Relaxed structures: Fm-3m Cu(111) on I-42d ZnCN2(110)

12 cells of Cu(111) on 2 of ZnCN2(110), with [2-31] along [1-1-1]; the film is strained by +2.6% and −1.3% in the plane and −0.2% along its normal. The learned potential PET-MAD placed the film on the substrate, for up to three pairs of terminations. DFT then relaxed up to 6 Å on each side of the interface, with the rest of the substrate held and the rest of the film rigid, and the same atoms of each slab alone.

The interface (C24Cu72N48Zn24), relaxed in r2SCAN+rVV10:
168
Lattice="-2.7246 6.1467 0 -8.1738 -6.1467 0 0 0 43.2" pbc="T T F"
N -7.197 1.43 7.224
N -1.748 1.429 7.224
C -8.826 -4.321 7.451
C -6.102 1.826 7.451
N -7.667 -3.891 7.659
N -4.942 2.255 7.659
Zn -7.572 -2.035 8.04
N -9.108 -0.874 7.975
N -3.658 -0.874 7.975
Zn -4.847 4.112 8.04
Zn -8.857 1.153 8.099
Zn -3.408 1.153 8.099
C -10.229 -1.209 8.329
C -4.779 -1.209 8.329
N -5.885 -1.469 8.765
N -3.16 4.678 8.765
N -8.655 1.418 10.154
N -3.206 1.418 10.154
C -7.538 1.138 10.549
C -2.088 1.138 10.549
Zn -6.129 -1.175 10.749
Zn -3.405 4.971 10.749
N -6.417 0.795 10.903
N -0.967 0.795 10.903
N -7.746 -2.3 10.998
N -5.021 3.847 10.998
Zn -7.509 -4.306 11.241
Zn -4.785 1.841 11.241
C -8.853 -1.924 11.358
C -3.404 -1.924 11.358
N -9.956 -1.599 11.761
N -4.506 -1.599 11.761
N -7.245 -4.532 13.229
N -4.52 1.615 13.229
C -6.13 -4.198 13.614
C -3.406 1.948 13.614
Zn -4.768 -1.816 13.746
Zn -2.043 4.331 13.746
N -7.74 2.333 13.948
N -2.291 2.333 13.948
N -6.378 -0.74 14.104
N -3.654 5.407 14.104
Zn -6.13 1.258 14.305
Zn -0.681 1.258 14.305
C -7.493 -1.125 14.437
C -2.043 -1.125 14.437
N -8.607 -1.459 14.822
N -3.158 -1.459 14.822
N -8.607 -4.688 16.302
N -5.883 1.459 16.302
C -7.493 -5.022 16.688
C -4.768 1.125 16.688
Zn -8.855 -1.258 16.82
Zn -3.406 -1.258 16.82
N -9.103 0.74 17.021
N -3.654 0.74 17.021
N -5.016 -2.333 17.177
N -2.291 3.813 17.177
Zn -7.493 1.816 17.378
Zn -2.043 1.816 17.378
C -6.13 -1.948 17.511
C -3.406 4.198 17.511
N -7.245 -1.615 17.896
N -4.52 4.532 17.896
N -7.23 1.579 19.377
N -1.801 1.591 19.386
C -8.848 -4.256 19.757
C -6.114 1.901 19.763
Zn -7.507 -1.896 19.861
Zn -4.768 4.277 19.877
N -7.723 -3.892 20.075
N -5 2.282 20.096
N -9.095 -0.8 20.241
N -3.631 -0.771 20.252
C -4.75 -1.179 20.527
Zn -8.835 1.199 20.456
Zn -3.392 1.221 20.497
C -10.21 -1.182 20.564
N -5.865 -1.545 20.866
N -3.152 4.631 20.939
N -8.526 1.314 22.462
N -3.084 1.362 22.508
Zn -6.161 -1.41 22.835
C -7.395 0.987 22.798
C -1.973 1.007 22.872
Zn -3.419 4.733 22.922
N -7.74 -2.541 23.138
N -6.27 0.601 23.104
N -0.87 0.597 23.236
N -5.043 3.65 23.202
C -8.858 -2.174 23.481
C -3.461 -2.167 23.504
Zn -7.335 -4.521 23.706
Zn -4.652 1.671 23.751
N -9.961 -1.879 23.934
N -4.596 -1.92 23.893
Cu -5.14 -2.094 25.835
Cu -9.565 -2.574 25.904
Cu -9.7 0.013 25.896
Cu -5.411 0.502 25.944
Cu -1.075 0.986 25.859
Cu -7.703 1.478 25.95
Cu -7.213 -3.63 25.993
Cu -7.419 -1.057 26.01
Cu -3.13 -0.516 25.976
Cu -3.377 1.966 25.962
Cu -5.582 2.981 26.004
Cu -3.632 4.579 26.007
Cu -8.704 -3.826 27.936
Cu -8.919 -1.287 27.946
Cu -6.613 -2.306 27.955
Cu -4.609 -0.787 27.954
Cu -6.858 0.268 27.982
Cu -2.525 0.769 27.97
Cu -9.133 1.269 27.995
Cu -4.816 1.779 28.022
Cu -7.1 2.821 27.955
Cu -2.784 3.322 27.977
Cu -5.061 4.355 27.982
Cu -2.992 5.901 27.957
Cu -7.862 -5.092 30.003
Cu -5.812 -3.562 30.01
Cu -8.079 -2.537 29.994
Cu -3.77 -2.028 30.015
Cu -6.041 -1.004 30.017
Cu -1.719 -0.492 30.013
Cu -8.308 0.012 30.01
Cu -3.989 0.522 30.006
Cu -6.273 1.561 30.021
Cu -1.951 2.071 30.015
Cu -4.22 3.103 30.019
Cu -2.176 4.634 30.013
Cu -7.274 -3.78 32.05
Cu -9.544 -2.755 32.05
Cu -5.23 -2.243 32.05
Cu -7.501 -1.219 32.05
Cu -3.187 -0.706 32.05
Cu -9.771 -0.194 32.05
Cu -5.457 0.318 32.05
Cu -1.143 0.83 32.05
Cu -7.728 1.343 32.05
Cu -3.414 1.855 32.05
Cu -5.684 2.879 32.05
Cu -3.641 4.416 32.05
Cu -8.727 -3.974 34.073
Cu -6.684 -2.437 34.073
Cu -8.954 -1.413 34.073
Cu -4.64 -0.9 34.073
Cu -6.911 0.124 34.073
Cu -2.597 0.636 34.073
Cu -9.181 1.149 34.073
Cu -4.867 1.661 34.073
Cu -7.138 2.685 34.073
Cu -2.824 3.197 34.073
Cu -5.094 4.222 34.073
Cu -3.051 5.759 34.073
Cu -7.912 -5.194 36.089
Cu -5.868 -3.658 36.089
Cu -8.139 -2.633 36.089
Cu -3.825 -2.121 36.089
Cu -6.096 -1.096 36.089
Cu -1.782 -0.584 36.089
Cu -8.366 -0.072 36.089
Cu -4.052 0.44 36.089
Cu -6.323 1.465 36.089
Cu -2.009 1.977 36.089
Cu -4.279 3.001 36.089
Cu -2.236 4.538 36.089

The strained slab of Fm-3m Cu(111) alone (Cu72), relaxed in r2SCAN+rVV10:
72
Lattice="-2.7246 6.1467 0 -8.1738 -6.1467 0 0 0 24" pbc="T T F"
Cu -7.222 -3.724 6.921
Cu -9.493 -2.701 6.921
Cu -5.178 -2.188 6.922
Cu -7.449 -1.164 6.921
Cu -3.135 -0.651 6.921
Cu -9.719 -0.139 6.921
Cu -5.405 0.373 6.921
Cu -1.091 0.885 6.921
Cu -7.676 1.397 6.921
Cu -3.362 1.909 6.921
Cu -5.633 2.933 6.921
Cu -3.589 4.47 6.921
Cu -8.682 -3.93 8.941
Cu -6.638 -2.393 8.942
Cu -8.909 -1.369 8.942
Cu -4.595 -0.856 8.942
Cu -6.866 0.168 8.941
Cu -2.552 0.68 8.942
Cu -9.136 1.192 8.942
Cu -4.822 1.704 8.942
Cu -7.093 2.728 8.942
Cu -2.779 3.242 8.942
Cu -5.05 4.265 8.941
Cu -3.006 5.802 8.942
Cu -7.867 -5.169 10.98
Cu -5.823 -3.632 10.98
Cu -8.094 -2.608 10.979
Cu -3.78 -2.096 10.98
Cu -6.05 -1.071 10.98
Cu -1.736 -0.559 10.979
Cu -8.321 -0.047 10.979
Cu -4.006 0.466 10.98
Cu -6.277 1.49 10.98
Cu -1.963 2.002 10.979
Cu -4.234 3.027 10.979
Cu -2.19 4.563 10.98
Cu -7.287 -3.839 13.014
Cu -9.557 -2.814 13.014
Cu -5.243 -2.302 13.014
Cu -7.514 -1.278 13.014
Cu -3.2 -0.765 13.014
Cu -9.784 -0.253 13.014
Cu -5.47 0.259 13.014
Cu -1.156 0.771 13.014
Cu -7.741 1.284 13.014
Cu -3.427 1.796 13.014
Cu -5.697 2.82 13.014
Cu -3.654 4.357 13.014
Cu -8.74 -4.033 15.037
Cu -6.697 -2.496 15.037
Cu -8.967 -1.472 15.037
Cu -4.653 -0.96 15.037
Cu -6.924 0.065 15.037
Cu -2.61 0.577 15.037
Cu -9.194 1.089 15.037
Cu -4.88 1.602 15.037
Cu -7.151 2.626 15.037
Cu -2.837 3.138 15.037
Cu -5.107 4.163 15.037
Cu -3.064 5.699 15.037
Cu -7.925 -5.253 17.053
Cu -5.882 -3.717 17.053
Cu -8.152 -2.692 17.053
Cu -3.838 -2.18 17.053
Cu -6.109 -1.156 17.053
Cu -1.795 -0.643 17.053
Cu -8.379 -0.131 17.053
Cu -4.065 0.381 17.053
Cu -6.336 1.406 17.053
Cu -2.022 1.918 17.053
Cu -4.292 2.942 17.053
Cu -2.249 4.479 17.053
